Relaxed crystal structures

Sc10Ga3Te3 (P-62m), relaxed in r2SCAN:
{"group": "P-62m", "cell": {"a": 8.248, "c": 5.886}, "sites": [["Sc", "3f", 0.2394, 0, 0], ["Sc", "3g", 0.7593, 0, 0.5], ["Sc", "4h", "1/3", "2/3", 0.2404], ["Ga", "3f", 0.613, 0, 0], ["Te", "3g", 0.3929, 0, 0.5]]}

Sc4Bi3Te (Cmmm), relaxed in r2SCAN:
{"group": "Cmmm", "cell": {"a": 8.46, "b": 11.958, "c": 4.229}, "sites": [["Sc", "4g", 0.2527, 0, 0], ["Sc", "4j", 0, 0.2511, 0.5], ["Bi", "2c", 0.5, 0, 0.5], ["Bi", "4e", 0.25, 0.25, 0], ["Te", "2d", 0, 0, 0.5]]}

Sc4Bi3Te (Pm-3m), relaxed in r2SCAN:
{"group": "Pm-3m", "cell": {"a": 5.982}, "sites": [["Sc", "1b", 0.5, 0.5, 0.5], ["Sc", "3d", 0.5, 0, 0], ["Bi", "3c", 0, 0.5, 0.5], ["Te", "1a", 0, 0, 0]]}

Sc4Bi3Te (Cmmm), relaxed in PBEsol:
{"group": "Cmmm", "cell": {"a": 8.352, "b": 11.815, "c": 4.176}, "sites": [["Sc", "4g", 0.2508, 0, 0], ["Sc", "4j", 0, 0.2501, 0.5], ["Bi", "2c", 0.5, 0, 0.5], ["Bi", "4e", 0.25, 0.25, 0], ["Te", "2d", 0, 0, 0.5]]}
